Relaxed crystal structures

Al6B (P-3m1), relaxed in r2SCAN:
{"group": "P-3m1", "cell": {"a": 2.892, "c": 14.289}, "sites": [["Al", "2d", "1/3", "2/3", 0.1018], ["Al", "2d", "1/3", "2/3", 0.42], ["Al", "2d", "1/3", "2/3", 0.7396], ["B", "1a", 0, 0, 0]]}

Al6B (R-3m), relaxed in r2SCAN:
{"group": "R-3m", "cell": {"a": 2.895, "c": 84.473}, "sites": [["Al", "6c", 0, 0, 0.0198], ["Al", "6c", 0, 0, 0.3796], ["Al", "6c", 0, 0, 0.7397], ["Al", "6c", 0, 0, 0.0999], ["Al", "6c", 0, 0, 0.4599], ["Al", "6c", 0, 0, 0.82], ["B", "6c", 0, 0, 0.3328]]}

Al6B (P-3m1), relaxed in r2SCAN:
{"group": "P-3m1", "cell": {"a": 2.892, "c": 140.918}, "sites": [["Al", "2c", 0, 0, 0.0116], ["Al", "2c", 0, 0, 0.0349], ["Al", "2c", 0, 0, 0.0586], ["Al", "2d", "2/3", "1/3", 0.0744], ["Al", "2d", "1/3", "2/3", 0.0904], ["Al", "2c", 0, 0, 0.1065], ["Al", "2d", "2/3", "1/3", 0.1225], ["Al", "2d", "1/3", "2/3", 0.1386], ["Al", "2c", 0, 0, 0.1546], ["Al", "2d", "2/3", "1/3", 0.1707], ["Al", "2d", "1/3", "2/3", 0.1868], ["Al", "2c", 0, 0, 0.2028], ["Al", "2d", "2/3", "1/3", 0.2189], ["Al", "2d", "1/3", "2/3", 0.235], ["Al", "2c", 0, 0, 0.251], ["Al", "2d", "2/3", "1/3", 0.2671], ["Al", "2c", 0, 0, 0.2833], ["Al", "2d", "1/3", "2/3", 0.2993], ["Al", "2d", "2/3", "1/3", 0.3154], ["Al", "2c", 0, 0, 0.3314], ["Al", "2d", "1/3", "2/3", 0.3475], ["Al", "2d", "2/3", "1/3", 0.3636], ["Al", "2c", 0, 0, 0.3796], ["Al", "2d", "1/3", "2/3", 0.3957], ["Al", "2d", "2/3", "1/3", 0.4117], ["Al", "2c", 0, 0, 0.4278], ["Al", "2d", "1/3", "2/3", 0.4438], ["Al", "2d", "2/3", "1/3", 0.4599], ["Al", "2c", 0, 0, 0.4759], ["Al", "2d", "1/3", "2/3", 0.492], ["B", "2d", "1/3", "2/3", 0], ["B", "2d", "1/3", "2/3", 0.0231], ["B", "2d", "1/3", "2/3", 0.9769], ["B", "2d", "1/3", "2/3", 0.0465], ["B", "2d", "1/3", "2/3", 0.9537]]}

Al6B (Cmcm), relaxed in r2SCAN:
{"group": "Cmcm", "cell": {"a": 2.93, "b": 48.575, "c": 2.88}, "sites": [["Al", "4c", 0, 0.029, 0.25], ["Al", "4c", 0, 0.431, 0.25], ["Al", "4c", 0, 0.1099, 0.25], ["Al", "4c", 0, 0.3501, 0.25], ["Al", "4c", 0, 0.1899, 0.25], ["Al", "4c", 0, 0.27, 0.25], ["B", "4c", 0, 0.4922, 0.25]]}

Al6B (R-3), relaxed in r2SCAN:
{"group": "R-3", "cell": {"a": 10.166, "c": 6.898}, "sites": [["Al", "18f", 0.225, 0.927, -0.0001], ["Al", "18f", 0.4622, 0.8487, 0.006], ["B", "6c", 0, 0, 0.1191]]}

Al6B (Cmcm), relaxed in r2SCAN:
{"group": "Cmcm", "cell": {"a": 2.981, "b": 239.115, "c": 2.876}, "sites": [["Al", "4c", 0, 0.0055, 0.25], ["Al", "4c", 0, 0.9833, 0.25], ["Al", "4c", 0, 0.028, 0.25], ["Al", "4c", 0, 0.4639, 0.25], ["Al", "4c", 0, 0.0445, 0.25], ["Al", "4c", 0, 0.4474, 0.25], ["Al", "4c", 0, 0.0607, 0.25], ["Al", "4c", 0, 0.4312, 0.25], ["Al", "4c", 0, 0.0768, 0.25], ["Al", "4c", 0, 0.4151, 0.25], ["Al", "4c", 0, 0.0929, 0.25], ["Al", "4c", 0, 0.3991, 0.25], ["Al", "4c", 0, 0.109, 0.25], ["Al", "4c", 0, 0.383, 0.25], ["Al", "4c", 0, 0.1251, 0.25], ["Al", "4c", 0, 0.3669, 0.25], ["Al", "4c", 0, 0.1412, 0.25], ["Al", "4c", 0, 0.3507, 0.25], ["Al", "4c", 0, 0.1573, 0.25], ["Al", "4c", 0, 0.3346, 0.25], ["Al", "4c", 0, 0.1735, 0.25], ["Al", "4c", 0, 0.3185, 0.25], ["Al", "4c", 0, 0.1896, 0.25], ["Al", "4c", 0, 0.3024, 0.25], ["Al", "4c", 0, 0.2057, 0.25], ["Al", "4c", 0, 0.2862, 0.25], ["Al", "4c", 0, 0.2218, 0.25], ["Al", "4c", 0, 0.2701, 0.25], ["Al", "4c", 0, 0.2379, 0.25], ["Al", "4c", 0, 0.254, 0.25], ["B", "4c", 0, 0.4982, 0.25], ["B", "4c", 0, 0.4909, 0.25], ["B", "4c", 0, 0.5127, 0.25], ["B", "4c", 0, 0.5201, 0.25], ["B", "4c", 0, 0.4762, 0.25]]}

Al6B (P-3m1), relaxed in r2SCAN:
{"group": "P-3m1", "cell": {"a": 2.895, "c": 57.274}, "sites": [["Al", "2d", "1/3", "2/3", 0.0454], ["Al", "2c", 0, 0, 0.0854], ["Al", "2d", "2/3", "1/3", 0.1245], ["Al", "2d", "1/3", "2/3", 0.1641], ["Al", "2c", 0, 0, 0.2036], ["Al", "2d", "2/3", "1/3", 0.2431], ["Al", "2d", "1/3", "2/3", 0.2826], ["Al", "2c", 0, 0, 0.3222], ["Al", "2d", "2/3", "1/3", 0.3617], ["Al", "2d", "1/3", "2/3", 0.4012], ["Al", "2c", 0, 0, 0.4407], ["Al", "2d", "2/3", "1/3", 0.4802], ["B", "2c", 0, 0, 0.0174], ["B", "2d", "2/3", "1/3", 0.0211]]}

Al6B (Pmmm), no spin, relaxed in r2SCAN:
{"group": "Pmmm", "cell": {"a": 2.945, "b": 48.407, "c": 2.871}, "sites": [["Al", "1a", 0, 0, 0], ["Al", "2n", 0, 0.0567, 0.5], ["Al", "2o", 0.5, 0.0972, 0], ["Al", "2n", 0, 0.1387, 0.5], ["Al", "2o", 0.5, 0.1789, 0], ["Al", "2n", 0, 0.2191, 0.5], ["Al", "2o", 0.5, 0.2593, 0], ["Al", "2n", 0, 0.2994, 0.5], ["Al", "2o", 0.5, 0.3396, 0], ["Al", "2n", 0, 0.3797, 0.5], ["Al", "2o", 0.5, 0.4197, 0], ["Al", "2n", 0, 0.4599, 0.5], ["Al", "1f", 0.5, 0.5, 0], ["B", "2p", 0.5, 0.0187, 0.5], ["B", "2o", 0.5, 0.0362, 0]]}

Al6B (P-3m1), relaxed in r2SCAN:
{"group": "P-3m1", "cell": {"a": 2.893, "c": 84.485}, "sites": [["Al", "2c", 0, 0, 0.0195], ["Al", "2c", 0, 0, 0.0588], ["Al", "2c", 0, 0, 0.1387], ["Al", "2c", 0, 0, 0.219], ["Al", "2c", 0, 0, 0.2993], ["Al", "2c", 0, 0, 0.3796], ["Al", "2c", 0, 0, 0.4599], ["Al", "2d", "1/3", "2/3", 0.0852], ["Al", "2d", "1/3", "2/3", 0.1655], ["Al", "2d", "1/3", "2/3", 0.2457], ["Al", "2d", "1/3", "2/3", 0.326], ["Al", "2d", "1/3", "2/3", 0.4063], ["Al", "2d", "1/3", "2/3", 0.4866], ["Al", "2d", "1/3", "2/3", 0.5669], ["Al", "2d", "1/3", "2/3", 0.6472], ["Al", "2d", "1/3", "2/3", 0.7275], ["Al", "2d", "1/3", "2/3", 0.8078], ["Al", "2d", "1/3", "2/3", 0.8881], ["B", "2d", "1/3", "2/3", 0.0385], ["B", "2d", "1/3", "2/3", 0.9612], ["B", "2d", "1/3", "2/3", 1]]}
